Relaxed structures: P-6m2 MoP(10-10) on P42/mnm FeGa3(001)

4 cells of MoP(10-10) on 1 of FeGa3(001), with [0001] along [100]; the film is strained by −3.0% and −4.5% in the plane and +2.6% along its normal. The learned potential PET-MAD placed the film on the substrate, for up to three pairs of terminations. DFT then relaxed up to 6 Å on each side of the interface, with the rest of the substrate held and the rest of the film rigid, and the same atoms of each slab alone.

The interface (14 Fe, 42 Ga, 20 Mo and 20 P atoms), relaxed in r2SCAN+rVV10:
96
Lattice="6.1677 0 0 0 6.1677 0 0 0 50.4" pbc="T T F"
Ga 5.197 1.046 7.285
Ga 4.296 3.467 7.388
Ga 2.995 6.121 8.421
Ga 0.485 3.198 8.467
Fe 5.194 5.211 8.605
Fe 0.89 0.898 8.745
Ga 5.188 0.991 10.192
Ga 0.973 5.196 10.182
Ga 2.158 2.087 10.313
Ga 4.057 4.047 10.31
Fe 4.046 2.122 11.88
Ga 0.004 3.089 11.855
Fe 2.128 4.041 11.888
Ga 3.091 6.158 11.862
Ga 2.126 2.126 13.414
Ga 4.042 4.042 13.414
Ga 5.21 0.958 13.583
Ga 0.958 5.21 13.583
Ga 3.084 0 15.114
Fe 0.966 0.966 15.114
Ga 0 3.084 15.114
Fe 5.202 5.202 15.114
Ga 5.21 0.958 16.644
Ga 0.958 5.21 16.644
Ga 2.126 2.126 16.814
Ga 4.042 4.042 16.814
Ga 3.084 0 18.344
Fe 4.05 2.118 18.344
Ga 0 3.084 18.344
Fe 2.118 4.05 18.344
Ga 2.126 2.126 19.875
Ga 4.042 4.042 19.875
Ga 5.21 0.958 20.044
Ga 0.958 5.21 20.044
Ga 3.084 0 21.575
Fe 0.966 0.966 21.575
Ga 0 3.084 21.575
Fe 5.202 5.202 21.575
Ga 5.21 0.958 23.105
Ga 0.958 5.21 23.105
Ga 2.126 2.126 23.275
Ga 4.042 4.042 23.275
Fe 4.044 2.127 24.78
Fe 2.123 4.037 24.825
Ga 6.094 3.316 24.913
Ga 3.252 6.107 24.88
Ga 5.388 1.038 26.23
Ga 2.039 2.028 26.24
Ga 3.943 3.921 26.542
Ga 1.235 5.291 26.483
Fe 0.777 0.83 27.953
Ga 5.24 5.529 28.254
Ga 5.546 2.47 28.514
Ga 2.483 2.275 28.877
Ga 2.424 5.607 28.963
Fe 4.15 3.953 29.378
P 6.081 0.857 30.569
P 5.945 3.967 30.754
P 2.875 0.886 30.861
P 2.794 3.949 30.96
Mo 1.302 2.396 31.904
Mo 4.44 2.409 31.862
Mo 1.312 5.521 31.893
Mo 4.435 5.504 31.861
P 2.884 2.41 33.743
P 5.945 2.408 33.745
P 2.886 5.504 33.744
P 5.942 5.504 33.739
Mo 4.414 3.955 34.749
Mo 1.333 0.871 34.754
Mo 4.415 0.874 34.763
Mo 1.329 3.958 34.75
P 2.873 0.872 36.636
P 5.956 0.872 36.636
P 2.873 3.956 36.636
P 5.956 3.956 36.636
Mo 1.332 2.414 37.625
Mo 4.416 2.414 37.625
Mo 1.332 5.498 37.625
Mo 4.416 5.498 37.625
P 2.875 2.414 39.499
P 5.959 2.414 39.499
P 2.875 5.498 39.499
P 5.959 5.498 39.499
Mo 1.334 0.873 40.487
Mo 4.418 0.873 40.487
Mo 1.334 3.956 40.487
Mo 4.418 3.956 40.487
P 2.876 0.872 42.39
P 5.96 0.872 42.39
P 2.876 3.955 42.39
P 5.96 3.955 42.39
Mo 1.335 2.412 43.198
Mo 4.419 2.412 43.198
Mo 1.335 5.496 43.198
Mo 4.419 5.496 43.198

The strained slab of P-6m2 MoP(10-10) alone (20 Mo and 20 P atoms), relaxed in r2SCAN+rVV10:
40
Lattice="6.1677 0 0 0 6.1677 0 0 0 25.6" pbc="T T F"
P 2.873 0.857 6.581
P 5.957 0.857 6.581
P 2.872 3.941 6.582
P 5.956 3.941 6.582
Mo 1.331 2.399 7.702
Mo 4.415 2.399 7.702
Mo 1.331 5.483 7.702
Mo 4.415 5.483 7.702
P 2.873 2.399 9.537
P 5.957 2.399 9.537
P 2.873 5.483 9.537
P 5.957 5.483 9.537
Mo 1.331 0.857 10.546
Mo 4.415 0.857 10.546
Mo 1.331 3.941 10.546
Mo 4.415 3.941 10.546
P 2.873 0.857 12.428
P 5.957 0.857 12.428
P 2.873 3.941 12.428
P 5.957 3.941 12.428
Mo 1.332 2.399 13.417
Mo 4.416 2.399 13.417
Mo 1.332 5.483 13.417
Mo 4.416 5.483 13.417
P 2.875 2.399 15.291
P 5.959 2.399 15.291
P 2.875 5.483 15.291
P 5.959 5.483 15.291
Mo 1.335 0.858 16.279
Mo 4.418 0.858 16.279
Mo 1.335 3.941 16.279
Mo 4.418 3.941 16.279
P 2.876 0.857 18.182
P 5.96 0.857 18.182
P 2.876 3.94 18.182
P 5.96 3.94 18.182
Mo 1.336 2.397 18.991
Mo 4.419 2.397 18.991
Mo 1.336 5.481 18.991
Mo 4.419 5.481 18.991

The interface (14 Fe, 42 Ga, 20 Mo and 20 P atoms), relaxed in r2SCAN+rVV10:
96
Lattice="6.1677 0 0 0 6.1677 0 0 0 50.4" pbc="T T F"
Ga 2.208 2.197 6.876
Ga 3.964 3.948 6.881
Ga 0.009 3.088 8.049
Ga 3.071 6.151 8.058
Fe 0.884 0.885 8.263
Fe 5.279 5.283 8.258
Ga 5.145 1.02 9.732
Ga 1.008 5.152 9.747
Ga 2.113 2.107 9.912
Ga 4.065 4.058 9.918
Fe 4.043 2.126 11.47
Ga 0.001 3.076 11.465
Fe 2.124 4.043 11.473
Ga 3.086 6.166 11.465
Ga 2.126 2.126 13.006
Ga 4.042 4.042 13.006
Ga 5.21 0.958 13.176
Ga 0.958 5.21 13.176
Ga 3.084 0 14.706
Fe 0.966 0.966 14.706
Ga 0 3.084 14.706
Fe 5.202 5.202 14.706
Ga 5.21 0.958 16.237
Ga 0.958 5.21 16.237
Ga 2.126 2.126 16.406
Ga 4.042 4.042 16.406
Ga 3.084 0 17.937
Fe 4.05 2.118 17.937
Ga 0 3.084 17.937
Fe 2.118 4.05 17.937
Ga 2.126 2.126 19.467
Ga 4.042 4.042 19.467
Ga 5.21 0.958 19.637
Ga 0.958 5.21 19.637
Ga 3.084 0 21.167
Fe 0.966 0.966 21.167
Ga 0 3.084 21.167
Fe 5.202 5.202 21.167
Ga 5.21 0.958 22.698
Ga 0.958 5.21 22.698
Ga 2.126 2.126 22.867
Ga 4.042 4.042 22.867
Ga 3.084 0 24.382
Fe 4.033 2.134 24.396
Ga 0 3.084 24.383
Fe 2.134 4.034 24.397
Ga 2.104 2.103 25.983
Ga 4.061 4.064 25.985
Ga 5.087 1.076 26.13
Ga 1.078 5.091 26.13
Fe 0.796 0.8 27.564
Fe 5.368 5.367 27.569
Ga 3.081 0.001 27.891
Ga 0 3.083 27.877
Ga 1.46 1.474 29.672
Ga 4.689 4.679 29.671
P 3.069 3.072 31.057
P 3.069 6.155 31.144
P 6.152 3.072 31.16
P 6.153 6.156 31.22
Mo 1.536 1.532 32.319
Mo 4.599 1.533 32.273
Mo 1.538 4.61 32.272
Mo 4.601 4.611 32.319
P 4.609 0 34.144
P 1.528 3.084 34.148
P 4.607 3.059 34.148
P 1.526 6.142 34.144
Mo 3.059 1.529 35.158
Mo 6.161 1.529 35.159
Mo 3.077 4.614 35.158
Mo 6.142 4.614 35.159
P 3.068 3.071 37.041
P 6.152 3.071 37.041
P 3.068 6.155 37.041
P 6.152 6.155 37.041
Mo 1.526 1.531 38.03
Mo 4.609 1.531 38.03
Mo 1.526 4.615 38.03
Mo 4.609 4.615 38.03
P 1.526 3.073 39.904
P 4.61 3.073 39.904
P 1.526 6.157 39.904
P 4.61 6.157 39.904
Mo 3.068 1.533 40.892
Mo 6.152 1.533 40.892
Mo 3.068 4.617 40.892
Mo 6.152 4.617 40.892
P 3.067 3.074 42.795
P 6.151 3.074 42.795
P 3.067 6.158 42.795
P 6.151 6.158 42.795
Mo 1.524 1.534 43.604
Mo 4.608 1.534 43.604
Mo 1.524 4.618 43.604
Mo 4.608 4.618 43.604
